Relaxed structures: R-3m Sb2Te2Se(0001) on P63/mmc MoS2(0001)

4 cells of Sb2Te2Se(0001) on 7 of MoS2(0001), with [11-20] along [5-4-10]; the film is strained by +0.0% and +0.0% in the plane and +0.2% along its normal. The learned potential PET-MAD placed the film on the substrate, for up to three pairs of terminations. DFT then relaxed up to 6 Å on each side of the interface, with the rest of the substrate held and the rest of the film rigid, and the same atoms of each slab alone.

The interface (28 Mo, 56 S, 24 Sb, 12 Se and 24 Te atoms), relaxed in r2SCAN+rVV10:
144
Lattice="-1.5874 8.2483 0 -6.3495 -5.4989 0 0 0 67.2" pbc="T T F"
S -6.351 -1.832 7.376
S -3.176 -1.832 7.376
S -4.763 0.918 7.376
S -1.589 0.918 7.376
S -6.351 3.667 7.376
S -3.176 3.667 7.376
S -1.589 6.417 7.376
Mo -6.352 -3.666 8.932
Mo -4.764 -0.916 8.932
Mo -1.59 -0.916 8.932
Mo -6.352 1.833 8.932
Mo -3.177 1.833 8.932
Mo -4.764 4.583 8.932
Mo -1.59 4.583 8.932
S -6.352 -1.831 10.488
S -3.177 -1.831 10.488
S -4.764 0.918 10.488
S -1.589 0.918 10.488
S -6.352 3.668 10.488
S -3.177 3.668 10.488
S -1.589 6.417 10.488
S -6.349 -3.666 13.537
S -4.762 -0.916 13.537
S -1.587 -0.916 13.537
S -6.349 1.833 13.537
S -3.175 1.833 13.537
S -4.762 4.582 13.537
S -1.587 4.582 13.537
Mo -6.349 -1.833 15.093
Mo -3.175 -1.833 15.093
Mo -4.762 0.916 15.093
Mo -1.587 0.916 15.093
Mo -6.349 3.666 15.093
Mo -3.175 3.666 15.093
Mo -1.587 6.415 15.093
S -6.349 -3.666 16.649
S -4.762 -0.916 16.649
S -1.587 -0.916 16.649
S -6.349 1.833 16.649
S -3.175 1.833 16.649
S -4.762 4.582 16.649
S -1.587 4.582 16.649
S -6.349 -1.833 19.738
S -3.175 -1.833 19.738
S -4.762 0.916 19.738
S -1.587 0.916 19.738
S -6.349 3.666 19.738
S -3.175 3.666 19.738
S -1.587 6.415 19.738
Mo -6.349 -3.666 21.294
Mo -4.762 -0.916 21.294
Mo -1.587 -0.916 21.294
Mo -6.349 1.833 21.294
Mo -3.175 1.833 21.294
Mo -4.762 4.582 21.294
Mo -1.587 4.582 21.294
S -6.349 -1.833 22.85
S -3.175 -1.833 22.85
S -4.762 0.916 22.85
S -1.587 0.916 22.85
S -6.349 3.666 22.85
S -3.175 3.666 22.85
S -1.587 6.415 22.85
S -6.35 -3.664 25.902
S -4.76 -0.917 25.911
S -1.586 -0.92 25.901
S -6.343 1.834 25.901
S -3.176 1.835 25.909
S -4.755 4.583 25.909
S -1.585 4.577 25.908
Mo -6.347 -1.835 27.464
Mo -3.172 -1.835 27.464
Mo -4.76 0.916 27.464
Mo -1.587 0.912 27.455
Mo -6.348 3.668 27.455
Mo -3.172 3.665 27.47
Mo -1.582 6.413 27.453
S -6.355 -3.673 29.007
S -4.759 -0.916 29.026
S -1.575 -0.922 29.005
S -6.349 1.842 29.004
S -3.171 1.828 29.023
S -4.764 4.583 29.023
S -1.58 4.586 29.022
Te -5.481 -3.154 32.465
Te -2.344 -0.405 32.468
Te -6.288 0.935 32.471
Te -3.121 3.707 32.451
Sb -4.698 -0.857 34.212
Sb -1.524 1.898 34.187
Sb -5.489 3.27 34.19
Sb -2.32 6.017 34.188
Se -7.094 -1.325 35.979
Se -3.903 1.426 35.978
Se -7.88 2.794 35.973
Se -4.702 5.534 35.979
Sb -5.495 -3.152 37.761
Sb -2.321 -0.403 37.761
Sb -6.289 0.972 37.761
Sb -3.114 3.721 37.761
Te -4.702 -0.863 39.496
Te -1.527 1.887 39.496
Te -5.496 3.261 39.496
Te -2.321 6.011 39.496
Te -7.075 -1.317 42.621
Te -3.9 1.432 42.621
Te -7.869 2.807 42.621
Te -4.694 5.557 42.621
Sb -5.488 -3.15 44.354
Sb -2.314 -0.401 44.354
Sb -6.282 0.974 44.354
Sb -3.107 3.723 44.354
Se -4.697 -0.86 46.139
Se -1.522 1.889 46.139
Se -5.49 3.264 46.139
Se -2.315 6.013 46.139
Sb -6.289 -5.444 47.922
Sb -3.114 -2.694 47.922
Sb -7.083 -1.319 47.922
Sb -3.908 1.43 47.922
Te -5.496 -3.154 49.657
Te -2.321 -0.404 49.657
Te -6.289 0.97 49.657
Te -3.114 3.72 49.657
Te -4.694 -0.859 52.782
Te -1.519 1.891 52.782
Te -5.488 3.265 52.782
Te -2.313 6.015 52.782
Sb -7.076 -1.317 54.515
Sb -3.901 1.432 54.515
Sb -7.869 2.807 54.515
Sb -4.695 5.556 54.515
Se -5.485 -3.15 56.308
Se -2.31 -0.4 56.308
Se -6.279 0.974 56.308
Se -3.104 3.724 56.308
Sb -4.699 -0.86 58.103
Sb -1.524 1.889 58.103
Sb -5.492 3.264 58.103
Sb -2.317 6.013 58.103
Te -7.078 -1.322 59.827
Te -3.903 1.427 59.827
Te -7.872 2.802 59.827
Te -4.697 5.552 59.827

The strained slab of R-3m Sb2Te2Se(0001) alone (24 Sb, 12 Se and 24 Te atoms), relaxed in r2SCAN+rVV10:
60
Lattice="-1.5874 8.2483 0 -6.3495 -5.4989 0 0 0 40.96" pbc="T T F"
Te -5.503 -3.172 6.798
Te -2.329 -0.422 6.798
Te -6.297 0.952 6.798
Te -3.122 3.702 6.798
Sb -4.701 -0.859 8.528
Sb -1.527 1.891 8.528
Sb -5.495 3.265 8.528
Sb -2.32 6.015 8.528
Se -7.091 -1.338 10.315
Se -3.916 1.412 10.315
Se -7.884 2.787 10.315
Se -4.71 5.536 10.315
Sb -5.503 -3.162 12.104
Sb -2.328 -0.412 12.104
Sb -6.296 0.962 12.104
Sb -3.122 3.712 12.104
Te -4.709 -0.872 13.838
Te -1.535 1.877 13.838
Te -5.503 3.252 13.838
Te -2.328 6.001 13.838
Te -7.082 -1.326 16.963
Te -3.908 1.423 16.963
Te -7.876 2.798 16.963
Te -4.701 5.547 16.963
Sb -5.496 -3.16 18.697
Sb -2.321 -0.41 18.697
Sb -6.29 0.964 18.697
Sb -3.115 3.714 18.697
Se -4.704 -0.87 20.481
Se -1.529 1.88 20.481
Se -5.498 3.254 20.481
Se -2.323 6.004 20.481
Sb -6.296 -5.453 22.264
Sb -3.122 -2.704 22.264
Sb -7.09 -1.329 22.264
Sb -3.915 1.42 22.264
Te -5.503 -3.164 23.999
Te -2.328 -0.414 23.999
Te -6.297 0.961 23.999
Te -3.122 3.71 23.999
Te -4.701 -0.868 27.124
Te -1.527 1.881 27.124
Te -5.495 3.256 27.124
Te -2.32 6.005 27.124
Sb -7.083 -1.327 28.857
Sb -3.908 1.423 28.857
Sb -7.877 2.797 28.857
Sb -4.702 5.547 28.857
Se -5.492 -3.16 30.65
Se -2.318 -0.41 30.65
Se -6.286 0.965 30.65
Se -3.111 3.714 30.65
Sb -4.706 -0.87 32.446
Sb -1.531 1.88 32.446
Sb -5.5 3.254 32.446
Sb -2.325 6.004 32.446
Te -7.085 -1.332 34.169
Te -3.911 1.418 34.169
Te -7.879 2.792 34.169
Te -4.704 5.542 34.169
